Relaxed structures: I4/mmm Ba2HfS4(001) on Fm-3m LuN(100)

1 cell of Ba2HfS4(001) on 2 of LuN(100), with [100] along [001]; the film is strained by −4.2% and −4.2% in the plane and +2.5% along its normal. The learned potential PET-MAD placed the film on the substrate, for up to three pairs of terminations. DFT then relaxed up to 6 Å on each side of the interface, with the rest of the substrate held and the rest of the film rigid, and the same atoms of each slab alone.

The interface (6 Ba, 3 Hf, 20 Lu, 20 N and 12 S atoms), relaxed in r2SCAN+rVV10:
61
Lattice="3.3346 3.3346 0 -3.3346 3.3346 0 0 0 60.48" pbc="T T F"
N 0.001 0.001 7.537
Lu -1.666 1.668 7.537
N 0.001 3.335 7.537
Lu -1.666 5.002 7.537
N -1.667 1.67 9.818
N 1.667 1.67 9.818
Lu -3.333 3.334 9.837
Lu 0.001 3.334 9.837
N 0 0 12.178
Lu -1.667 1.667 12.178
Lu 1.667 1.667 12.178
N 0 3.335 12.178
Lu 0 0 14.536
N -1.667 1.667 14.536
N 1.667 1.667 14.536
Lu 0 3.335 14.536
N 0 0 16.894
Lu -1.667 1.667 16.894
Lu 1.667 1.667 16.894
N 0 3.335 16.894
Lu 0 0 19.252
N -1.667 1.667 19.252
N 1.667 1.667 19.252
Lu 0 3.335 19.252
N 0 0 21.609
Lu -1.667 1.667 21.609
Lu 1.667 1.667 21.609
N 0 3.335 21.609
Lu 0 0 23.967
N -1.667 1.667 23.967
N 1.667 1.667 23.967
Lu 0 3.335 23.967
Lu -1.666 1.666 26.321
Lu 1.666 1.666 26.321
N 0 3.343 26.317
N -0.001 6.664 26.331
Lu -0.001 6.662 28.53
N -1.64 1.67 28.606
N 1.639 1.665 28.61
Lu 0 3.342 28.747
S 0.039 3.796 31.659
Ba 0.052 0.578 31.984
Hf 0.043 3.831 34.238
S -1.633 2.171 34.267
S 1.721 2.174 34.266
Ba 0.043 0.492 36.594
S 0.041 3.824 36.87
S 0.04 0.489 39.714
Ba 0.043 3.827 39.99
Hf 0.042 0.492 42.326
S -1.626 2.159 42.322
S 1.709 2.159 42.324
Ba 0.043 3.826 44.658
S 0.041 0.49 44.935
S 0.04 3.823 47.778
Ba 0.042 0.492 48.054
S -1.625 2.153 50.375
S 1.706 2.154 50.371
Hf 0.041 3.823 50.424
Ba 0.043 0.487 52.62
S 0.044 3.822 52.997

The strained slab of I4/mmm Ba2HfS4(001) alone (6 Ba, 3 Hf and 12 S atoms), relaxed in r2SCAN+rVV10:
21
Lattice="3.3346 3.3346 0 -3.3346 3.3346 0 0 0 34.56" pbc="T T F"
S 0.036 3.828 6.599
Ba 0.037 0.493 6.955
S -1.63 2.159 9.223
S 1.704 2.161 9.224
Hf 0.036 3.828 9.17
Ba 0.037 0.495 11.549
S 0.034 3.827 11.825
S 0.034 0.492 14.669
Ba 0.036 3.83 14.945
Hf 0.035 0.495 17.281
S -1.632 2.162 17.277
S 1.703 2.162 17.279
Ba 0.037 3.829 19.613
S 0.034 0.493 19.89
S 0.034 3.826 22.733
Ba 0.036 0.495 23.009
S -1.631 2.156 25.33
S 1.7 2.157 25.326
Hf 0.034 3.826 25.379
Ba 0.037 0.49 27.575
S 0.037 3.825 27.952
